Relaxed structures from a DFT study of these cases:
- Sn in place of one Pt atom in the top plane of the Pt(111) surface
- Sn in place of one Pt atom 2.3 Å below the Pt(111) surface
- Sn in place of one Pt atom 4.6 Å below the Pt(111) surface

They can include metastable forms, forms that only their symmetry keeps from distorting, and reference structures, such as a clean host or a free molecule. Many lattices were held, and may come from another functional. Learned potentials proposed many of the starting structures, and made any amorphous part.

A slab (41 Pt and 1 Sn atoms), relaxed in rev-vdW-DF2 with the first 14 atoms held:
42
Lattice="7.3901 0 0 -3.695 6.4 0 0 0 24.9" pbc="T T F"
Pt 4.223 0.61 5.5
Pt -0.528 1.524 5.5
Pt 2.111 2.438 5.5
Pt 4.751 3.352 5.5
Pt 0 4.267 5.5
Pt 2.639 5.181 5.5
Pt -2.112 6.095 5.5
Pt 5.807 0.305 7.781
Pt 1.056 1.219 7.781
Pt 3.695 2.133 7.781
Pt -1.056 3.048 7.781
Pt 1.584 3.962 7.781
Pt 4.223 4.876 7.781
Pt -0.528 5.79 7.781
Pt 7.382 -0.001 10.047
Pt 2.643 0.908 10.047
Pt 0.531 2.749 10.047
Pt 5.275 1.828 10.058
Pt 3.169 3.66 10.058
Pt -1.582 4.568 10.058
Pt 1.056 5.485 10.062
Pt 4.224 0.606 12.343
Pt -0.528 1.525 12.311
Pt 2.111 2.437 12.31
Pt 4.75 3.353 12.331
Pt 0.002 4.27 12.343
Pt 2.634 5.182 12.344
Pt -2.113 6.096 12.311
Pt 5.8 0.297 14.639
Pt 1.055 1.219 14.58
Pt 3.69 2.138 14.6
Pt -1.057 3.042 14.601
Pt 1.579 3.972 14.64
Pt 4.228 4.879 14.601
Pt -0.518 5.79 14.639
Pt 2.634 0.95 16.909
Pt 5.293 1.842 16.915
Pt 0.5 2.722 16.909
Pt 3.172 3.639 16.916
Pt -1.601 4.578 16.916
Pt -3.663 6.387 16.908
Sn 1.056 5.485 17.167

A slab (41 Pt and 1 Sn atoms), relaxed in rev-vdW-DF2 with the first 14 atoms held:
42
Lattice="7.3901 0 0 -3.695 6.4 0 0 0 24.9" pbc="T T F"
Pt 4.223 0.61 5.5
Pt -0.528 1.524 5.5
Pt 2.111 2.438 5.5
Pt 4.751 3.352 5.5
Pt 0 4.267 5.5
Pt 2.639 5.181 5.5
Pt -2.112 6.095 5.5
Pt 5.807 0.305 7.781
Pt 1.056 1.219 7.781
Pt 3.695 2.133 7.781
Pt -1.056 3.048 7.781
Pt 1.584 3.962 7.781
Pt 4.223 4.876 7.781
Pt -0.528 5.79 7.781
Pt 2.643 0.918 10.046
Pt 5.28 1.823 10.046
Pt 1.051 5.486 10.046
Pt 0.528 2.742 10.056
Pt 3.167 3.66 10.067
Pt -1.586 4.569 10.066
Pt -3.692 6.398 10.065
Pt 4.223 0.608 12.325
Pt -0.533 1.532 12.327
Pt 2.106 2.428 12.327
Pt 4.74 3.356 12.346
Pt 0.01 4.265 12.326
Pt 2.648 5.187 12.344
Pt -2.11 6.083 12.344
Pt 5.819 0.339 14.616
Pt 1.071 1.206 14.609
Pt 3.655 2.125 14.616
Pt -1.075 3.036 14.609
Pt 1.583 3.981 14.608
Pt -0.507 5.758 14.616
Sn 4.221 4.874 14.756
Pt 2.633 0.896 16.928
Pt 5.263 1.835 16.928
Pt 0.524 2.74 16.896
Pt 1.067 5.487 16.928
Pt -0.005 0.012 16.998
Pt 3.151 3.645 16.999
Pt -1.575 4.562 16.999

A slab (41 Pt and 1 Sn atoms), relaxed in rev-vdW-DF2 with the first 14 atoms held:
42
Lattice="7.3901 0 0 -3.695 6.4 0 0 0 24.9" pbc="T T F"
Pt 4.223 0.61 5.5
Pt -0.528 1.524 5.5
Pt 2.111 2.438 5.5
Pt 4.751 3.352 5.5
Pt 0 4.267 5.5
Pt 2.639 5.181 5.5
Pt -2.112 6.095 5.5
Pt 5.807 0.305 7.781
Pt 1.056 1.219 7.781
Pt 3.695 2.133 7.781
Pt -1.056 3.048 7.781
Pt 1.584 3.962 7.781
Pt 4.223 4.876 7.781
Pt -0.528 5.79 7.781
Pt 0 0.005 10.061
Pt 2.635 0.911 10.062
Pt 5.275 1.828 10.063
Pt 0.533 2.741 10.062
Pt 3.171 3.661 10.063
Pt -1.581 4.567 10.063
Pt 1.056 5.485 10.07
Pt 4.203 0.609 12.349
Pt -0.536 1.504 12.348
Pt 2.1 2.454 12.347
Pt 0.011 4.248 12.349
Pt 2.65 5.198 12.349
Pt -2.089 6.097 12.348
Sn 4.751 3.352 12.38
Pt 5.807 0.299 14.64
Pt 1.055 1.219 14.641
Pt 3.68 2.123 14.642
Pt -1.042 3.041 14.643
Pt 1.577 3.963 14.641
Pt 4.22 4.893 14.642
Pt -0.525 5.794 14.641
Pt 5.275 1.831 16.935
Pt 3.168 3.658 16.935
Pt -1.586 4.57 16.935
Pt 1.054 5.486 16.946
Pt -0.009 0.021 16.972
Pt 2.624 0.899 16.973
Pt 0.546 2.74 16.973
